Relaxed structures from a DFT study of HfCp2Cl2 adsorbed on W(110), with half a layer of O in threefold hollows (2×1)

They can include metastable forms and reference structures, such as a clean host or a free molecule. Learned potentials proposed many of the starting structures, and made any amorphous part.

A slab (C10Cl2H10HfO8W64), relaxed in r2SCAN+rVV10 with the first 32 atoms held:
95
Lattice="10.9511 0 0 -3.6504 10.3248 0 0 0 29" pbc="T T F"
W 0.913 1.291 5
W 3.65 1.291 5
W 6.388 1.291 5
W 9.126 1.291 5
W 0 3.872 5
W 2.738 3.872 5
W 5.476 3.872 5
W 8.213 3.872 5
W -0.913 6.453 5
W 1.825 6.453 5
W 4.563 6.453 5
W 7.301 6.453 5
W -1.825 9.034 5
W 0.913 9.034 5
W 3.65 9.034 5
W 6.388 9.034 5
W 0 0 7.235
W 2.738 0 7.235
W 5.476 0 7.235
W 8.213 0 7.235
W -0.913 2.581 7.235
W 1.825 2.581 7.235
W 4.563 2.581 7.235
W 7.301 2.581 7.235
W -1.825 5.162 7.235
W 0.913 5.162 7.235
W 3.65 5.162 7.235
W 6.388 5.162 7.235
W -2.738 7.744 7.235
W 0 7.744 7.235
W 2.738 7.744 7.235
W 5.476 7.744 7.235
W 6.37 9.05 9.447
W 0.904 1.3 9.497
W 3.636 1.308 9.477
W 6.368 1.311 9.5
W 9.105 1.302 9.451
W -0.018 3.89 9.504
W 2.734 3.871 9.467
W 5.469 3.877 9.519
W 8.196 3.892 9.469
W -0.918 6.462 9.508
W 1.809 6.462 9.453
W 4.564 6.46 9.484
W 7.297 6.466 9.46
W -1.833 9.045 9.493
W 0.894 9.047 9.451
W 3.635 9.043 9.492
W 5.368 0.055 11.639
W 9.914 2.668 11.649
W 3.557 5.234 11.629
W 8.116 7.849 11.636
W 10.84 0.077 11.665
W 1.811 2.538 11.711
W 7.299 2.561 11.694
W 0.937 5.132 11.707
W 6.419 5.183 11.716
W 9.042 5.215 11.746
W 0.019 7.707 11.708
W 5.486 7.736 11.684
W 2.643 7.821 11.655
W -0.915 10.285 11.704
W 4.573 10.301 11.695
W 4.409 2.606 11.795
O 6.81 0.882 12.832
O 4.987 6.094 12.822
O 1.321 0.89 12.863
O 0.424 3.47 12.862
O -0.416 6.089 12.886
O -1.395 8.637 12.85
O 4.078 8.649 12.853
O 6.027 3.542 13.01
Cl 7.843 5.438 14.144
Cl 4.162 2.036 14.347
H 8.624 1.979 14.276
H 3.329 5.225 14.528
H 5.474 6.765 14.984
H 6.529 0.539 15.104
C 8.065 2.131 15.188
Hf 6.04 3.659 15.198
C 4.003 5.154 15.368
C 6.974 1.363 15.634
C 5.123 5.967 15.615
H 9.11 3.87 16.105
C 8.33 3.128 16.162
C 3.892 4.229 16.44
H 3.133 3.469 16.536
C 5.734 5.524 16.814
C 6.536 1.901 16.869
C 7.407 2.969 17.208
C 4.937 4.477 17.341
H 6.62 5.948 17.264
H 5.714 1.53 17.461
H 7.365 3.572 18.1
H 5.112 3.939 18.259

A slab (C10Cl2H10HfO8W64), relaxed in r2SCAN+rVV10 with the first 32 atoms held:
95
Lattice="10.9511 0 0 -3.6504 10.3248 0 0 0 29" pbc="T T F"
W 0.913 1.291 5
W 3.65 1.291 5
W 6.388 1.291 5
W 9.126 1.291 5
W 0 3.872 5
W 2.738 3.872 5
W 5.476 3.872 5
W 8.213 3.872 5
W -0.913 6.453 5
W 1.825 6.453 5
W 4.563 6.453 5
W 7.301 6.453 5
W -1.825 9.034 5
W 0.913 9.034 5
W 3.65 9.034 5
W 6.388 9.034 5
W 0 0 7.235
W 2.738 0 7.235
W 5.476 0 7.235
W 8.213 0 7.235
W -0.913 2.581 7.235
W 1.825 2.581 7.235
W 4.563 2.581 7.235
W 7.301 2.581 7.235
W -1.825 5.162 7.235
W 0.913 5.162 7.235
W 3.65 5.162 7.235
W 6.388 5.162 7.235
W -2.738 7.744 7.235
W 0 7.744 7.235
W 2.738 7.744 7.235
W 5.476 7.744 7.235
W 9.108 1.307 9.447
W 0.905 1.302 9.493
W 3.632 1.303 9.451
W 6.373 1.3 9.492
W -0.008 3.881 9.498
W 2.724 3.889 9.478
W 5.455 3.892 9.5
W 8.193 3.883 9.451
W -0.931 6.472 9.503
W 1.822 6.452 9.467
W 4.556 6.458 9.518
W 7.284 6.473 9.469
W -1.831 9.043 9.508
W 0.897 9.043 9.453
W 3.651 9.041 9.483
W 6.384 9.049 9.46
W 10.853 0.107 11.636
W 4.455 2.636 11.64
W 9.001 5.25 11.65
W 2.644 7.815 11.629
W 5.38 0.078 11.655
W 1.823 2.542 11.706
W 7.31 2.558 11.695
W 9.928 2.659 11.665
W 0.898 5.12 11.711
W 6.387 5.143 11.694
W 0.025 7.713 11.707
W 5.506 7.766 11.712
W 8.131 7.797 11.744
W -0.894 10.289 11.707
W 4.572 10.318 11.683
W 3.497 5.189 11.798
O 5.894 3.462 12.834
O 4.071 8.672 12.82
O 1.343 0.894 12.851
O 6.816 0.905 12.853
O 0.408 3.471 12.864
O -0.488 6.051 12.862
O -1.327 8.67 12.886
O 5.124 6.13 13.01
Cl 6.93 8.047 14.135
H 7.681 4.502 14.24
Cl 3.246 4.654 14.353
H 2.404 7.769 14.572
H 4.523 9.365 14.946
H 5.573 3.138 15.159
C 7.148 4.695 15.159
Hf 5.148 6.268 15.195
C 3.099 7.732 15.399
C 4.206 8.572 15.6
C 6.05 3.966 15.654
H 8.261 6.429 15.996
C 7.465 5.709 16.096
C 3.037 6.823 16.491
H 2.297 6.05 16.623
C 4.859 8.164 16.79
C 5.662 4.546 16.887
C 6.565 5.605 17.17
H 5.749 8.615 17.205
C 4.099 7.115 17.36
H 4.851 4.209 17.514
H 6.561 6.232 18.046
H 4.311 6.6 18.282

A slab (C10Cl2H10HfO8W64), relaxed in r2SCAN+rVV10 with the first 32 atoms held:
95
Lattice="10.9511 0 0 -3.6504 10.3248 0 0 0 29" pbc="T T F"
W 0.913 1.291 5
W 3.65 1.291 5
W 6.388 1.291 5
W 9.126 1.291 5
W 0 3.872 5
W 2.738 3.872 5
W 5.476 3.872 5
W 8.213 3.872 5
W -0.913 6.453 5
W 1.825 6.453 5
W 4.563 6.453 5
W 7.301 6.453 5
W -1.825 9.034 5
W 0.913 9.034 5
W 3.65 9.034 5
W 6.388 9.034 5
W 0 0 7.235
W 2.738 0 7.235
W 5.476 0 7.235
W 8.213 0 7.235
W -0.913 2.581 7.235
W 1.825 2.581 7.235
W 4.563 2.581 7.235
W 7.301 2.581 7.235
W -1.825 5.162 7.235
W 0.913 5.162 7.235
W 3.65 5.162 7.235
W 6.388 5.162 7.235
W -2.738 7.744 7.235
W 0 7.744 7.235
W 2.738 7.744 7.235
W 5.476 7.744 7.235
W 9.108 1.306 9.447
W 0.905 1.302 9.493
W 3.632 1.303 9.451
W 6.373 1.3 9.492
W -0.008 3.881 9.497
W 2.723 3.889 9.477
W 5.455 3.892 9.5
W 8.193 3.883 9.451
W -0.931 6.471 9.503
W 1.822 6.452 9.467
W 4.556 6.458 9.519
W 7.284 6.473 9.469
W -1.831 9.043 9.508
W 0.897 9.043 9.454
W 3.651 9.041 9.484
W 6.384 9.048 9.46
W 10.853 0.105 11.637
W 4.455 2.636 11.639
W 9.001 5.249 11.649
W 2.644 7.815 11.63
W 5.38 0.078 11.655
W 1.823 2.542 11.705
W 7.311 2.557 11.695
W 9.928 2.658 11.665
W 0.898 5.119 11.711
W 6.387 5.143 11.694
W 0.024 7.713 11.707
W 5.506 7.765 11.713
W 8.13 7.796 11.745
W -0.894 10.288 11.707
W 4.572 10.317 11.684
W 3.497 5.188 11.796
O 5.897 3.463 12.833
O 4.073 8.673 12.821
O 1.343 0.894 12.851
O 6.816 0.905 12.853
O 0.409 3.471 12.864
O -0.489 6.051 12.862
O -1.328 8.67 12.886
O 5.119 6.126 13.01
Cl 6.932 8.028 14.143
H 7.7 4.529 14.258
Cl 3.252 4.627 14.347
H 2.409 7.772 14.549
H 4.537 9.348 14.963
H 5.599 3.123 15.127
C 7.153 4.699 15.174
Hf 5.141 6.248 15.196
C 3.094 7.722 15.383
C 6.059 3.949 15.642
C 4.205 8.552 15.606
C 7.443 5.703 16.132
H 8.231 6.435 16.056
C 3.01 6.804 16.465
H 2.263 6.035 16.581
C 4.839 8.128 16.802
C 5.644 4.505 16.877
C 6.53 5.568 17.192
H 5.725 8.569 17.234
C 4.063 7.078 17.351
H 4.826 4.149 17.485
H 6.507 6.181 18.077
H 4.258 6.552 18.271

A slab (C10Cl2H10HfO8W64), relaxed in r2SCAN+rVV10 with the first 32 atoms held:
95
Lattice="10.9511 0 0 -3.6504 10.3248 0 0 0 29" pbc="T T F"
W 0.913 1.291 5
W 3.65 1.291 5
W 6.388 1.291 5
W 9.126 1.291 5
W 0 3.872 5
W 2.738 3.872 5
W 5.476 3.872 5
W 8.213 3.872 5
W -0.913 6.453 5
W 1.825 6.453 5
W 4.563 6.453 5
W 7.301 6.453 5
W -1.825 9.034 5
W 0.913 9.034 5
W 3.65 9.034 5
W 6.388 9.034 5
W 0 0 7.235
W 2.738 0 7.235
W 5.476 0 7.235
W 8.213 0 7.235
W -0.913 2.581 7.235
W 1.825 2.581 7.235
W 4.563 2.581 7.235
W 7.301 2.581 7.235
W -1.825 5.162 7.235
W 0.913 5.162 7.235
W 3.65 5.162 7.235
W 6.388 5.162 7.235
W -2.738 7.744 7.235
W 0 7.744 7.235
W 2.738 7.744 7.235
W 5.476 7.744 7.235
W 0.905 1.299 9.495
W 3.636 1.305 9.467
W 6.372 1.305 9.504
W 9.104 1.3 9.456
W -0.003 3.878 9.497
W 2.726 3.884 9.475
W 5.456 3.887 9.516
W 8.195 3.882 9.454
W -0.915 6.458 9.497
W 1.811 6.461 9.466
W 4.556 6.466 9.5
W 7.286 6.469 9.452
W -1.833 9.043 9.496
W 0.893 9.044 9.455
W 3.639 9.046 9.496
W 6.37 9.051 9.454
W 2.642 7.847 11.647
W 5.376 0.079 11.663
W 10.84 0.076 11.656
W 1.82 2.545 11.703
W 4.455 2.648 11.722
W 7.312 2.554 11.712
W 9.922 2.657 11.652
W 0.925 5.142 11.735
W 6.419 5.141 11.698
W 3.561 5.241 11.69
W 9.029 5.247 11.653
W 0.015 7.716 11.713
W 5.492 7.725 11.704
W 8.118 7.827 11.654
W -0.903 10.29 11.705
W 4.571 10.303 11.717
O 1.324 0.886 12.852
O 6.802 0.903 12.872
O 0.408 3.451 12.86
O 5.954 3.521 12.875
O -0.504 6.065 12.869
O 5.061 6.089 12.865
O -1.398 8.644 12.859
O 4.081 8.646 12.863
Cl 2.386 5.532 14.214
Cl 3.672 2.165 14.514
H 5.579 5.182 14.901
H 0.716 1.904 14.992
H -0.098 4.435 15.195
C 0.834 2.538 15.858
C 5.188 4.975 15.886
C 0.411 3.876 15.966
Hf 2.924 3.919 16.003
H 5.894 2.911 16.281
H 4.056 6.835 16.348
C 5.344 3.777 16.613
C 4.367 5.845 16.647
C 1.509 2.194 17.06
C 0.833 4.375 17.225
H 1.96 1.236 17.277
H 0.662 5.374 17.601
C 4.591 3.882 17.806
C 3.995 5.176 17.832
C 1.488 3.322 17.912
H 4.506 3.127 18.573
H 3.37 5.571 18.617
H 1.907 3.376 18.905

A slab (C10Cl2H10HfO8W64), relaxed in rev-vdW-DF2 with the first 32 atoms held:
95
Lattice="10.9873 0 0 -3.6624 10.3589 0 0 0 29.0957" pbc="T T F"
W 0.916 1.295 5.017
W 3.662 1.295 5.017
W 6.409 1.295 5.017
W 9.156 1.295 5.017
W 0 3.885 5.017
W 2.747 3.885 5.017
W 5.494 3.885 5.017
W 8.24 3.885 5.017
W -0.916 6.474 5.017
W 1.831 6.474 5.017
W 4.578 6.474 5.017
W 7.325 6.474 5.017
W -1.831 9.064 5.017
W 0.916 9.064 5.017
W 3.662 9.064 5.017
W 6.409 9.064 5.017
W 0 0 7.259
W 2.747 0 7.259
W 5.494 0 7.259
W 8.24 0 7.259
W -0.916 2.59 7.259
W 1.831 2.59 7.259
W 4.578 2.59 7.259
W 7.325 2.59 7.259
W -1.831 5.179 7.259
W 0.916 5.179 7.259
W 3.662 5.179 7.259
W 6.409 5.179 7.259
W -2.747 7.77 7.259
W 0 7.77 7.259
W 2.747 7.77 7.259
W 5.494 7.77 7.259
W 0.907 1.307 9.522
W 3.642 1.308 9.48
W 6.392 1.303 9.521
W 9.137 1.313 9.476
W -0.011 3.894 9.527
W 2.731 3.904 9.506
W 5.472 3.905 9.529
W 8.217 3.898 9.481
W -0.935 6.493 9.533
W 1.825 6.474 9.495
W 4.569 6.479 9.549
W 7.306 6.496 9.497
W -1.839 9.073 9.538
W 0.898 9.074 9.483
W 3.661 9.071 9.512
W 6.403 9.08 9.488
W 5.392 0.086 11.692
W 10.884 0.111 11.675
W 1.822 2.554 11.739
W 4.463 2.649 11.676
W 7.327 2.571 11.727
W 9.955 2.675 11.702
W 0.894 5.14 11.743
W 6.399 5.165 11.729
W 9.025 5.272 11.691
W 0.018 7.741 11.741
W 2.646 7.843 11.667
W 5.514 7.791 11.743
W -0.903 10.327 11.741
W 4.582 10.355 11.716
W 3.5 5.211 11.835
W 8.149 7.831 11.776
O 1.347 0.901 12.897
O 6.841 0.912 12.898
O 0.409 3.486 12.909
O 5.914 3.478 12.878
O -0.49 6.075 12.909
O -1.335 8.7 12.928
O 4.082 8.706 12.863
O 5.13 6.153 13.05
Cl 6.935 8.056 14.207
H 7.7 4.546 14.324
Cl 3.25 4.665 14.388
H 2.389 7.813 14.589
H 4.52 9.405 15.019
H 5.578 3.146 15.199
C 7.147 4.724 15.244
Hf 5.138 6.29 15.258
C 3.076 7.761 15.432
C 6.042 3.98 15.713
C 4.187 8.599 15.662
H 8.24 6.467 16.123
C 7.44 5.735 16.2
C 2.99 6.839 16.516
H 2.239 6.062 16.628
C 5.625 4.547 16.948
C 4.819 8.175 16.865
C 6.519 5.612 17.261
H 5.704 8.625 17.308
C 4.042 7.117 17.411
H 4.8 4.193 17.562
H 6.5 6.231 18.153
H 4.231 6.592 18.342

A slab (C10Cl2H10HfO8W64), relaxed in vdW-DF2 with the first 32 atoms held:
95
Lattice="11.2424 0 0 -3.7475 10.5994 0 0 0 29.7714" pbc="T T F"
W 0.937 1.325 5.133
W 3.747 1.325 5.133
W 6.558 1.325 5.133
W 9.369 1.325 5.133
W 0 3.975 5.133
W 2.811 3.975 5.133
W 5.622 3.975 5.133
W 8.431 3.975 5.133
W -0.937 6.625 5.133
W 1.873 6.625 5.133
W 4.684 6.625 5.133
W 7.495 6.625 5.133
W -1.874 9.274 5.133
W 0.937 9.274 5.133
W 3.747 9.274 5.133
W 6.558 9.274 5.133
W 0 0 7.428
W 2.811 0 7.428
W 5.622 0 7.428
W 8.431 0 7.428
W -0.937 2.65 7.428
W 1.873 2.65 7.428
W 4.684 2.65 7.428
W 7.495 2.65 7.428
W -1.874 5.299 7.428
W 0.937 5.299 7.428
W 3.747 5.299 7.428
W 6.558 5.299 7.428
W -2.811 7.95 7.428
W 0 7.95 7.428
W 2.811 7.95 7.428
W 5.622 7.95 7.428
W 0.932 1.338 9.747
W 3.727 1.338 9.7
W 6.545 1.333 9.745
W 9.35 1.342 9.699
W 2.8 3.999 9.734
W 8.408 3.986 9.703
W 1.871 6.626 9.72
W 7.48 6.646 9.716
W 0.92 9.285 9.705
W 3.746 9.285 9.738
W 6.552 9.291 9.706
W -0.007 3.985 9.752
W 5.602 3.998 9.756
W -0.951 6.641 9.754
W 4.682 6.629 9.78
W -1.881 9.281 9.764
W 4.562 2.706 11.949
W 2.699 8.02 11.944
W 5.51 0.088 11.966
W 11.129 0.102 11.952
W 1.885 2.6 12.017
W 7.514 2.617 12.004
W 10.177 2.731 11.974
W 0.934 5.248 12.018
W 6.573 5.279 12.014
W 9.222 5.391 11.959
W 0.038 7.91 12.015
W 5.641 7.933 11.993
W 8.315 8.019 12.048
W -0.901 10.559 12.016
W 4.713 10.576 11.999
W 3.571 5.34 12.132
O 4.203 8.886 13.148
O 1.378 0.907 13.172
O 7.006 0.917 13.176
O 6.053 3.546 13.155
O 0.418 3.55 13.184
O -0.499 6.2 13.178
O -1.361 8.898 13.191
O 5.34 6.317 13.398
H 7.88 4.406 14.823
Cl 3.294 4.891 14.751
Cl 7.371 8.022 14.84
H 2.663 8.074 15.081
H 4.861 9.575 15.427
H 5.59 3.196 15.525
C 7.303 4.601 15.71
Hf 5.401 6.415 15.671
C 3.358 8.009 15.901
C 6.1 3.955 16.09
C 4.51 8.805 16.09
C 7.648 5.533 16.733
H 8.511 6.177 16.731
C 3.257 7.106 17.007
H 2.482 6.371 17.151
C 5.674 4.512 17.331
C 5.146 8.383 17.298
C 6.656 5.468 17.738
H 6.049 8.801 17.714
H 4.798 4.217 17.887
C 4.337 7.367 17.881
H 6.656 6.038 18.652
H 4.522 6.863 18.815
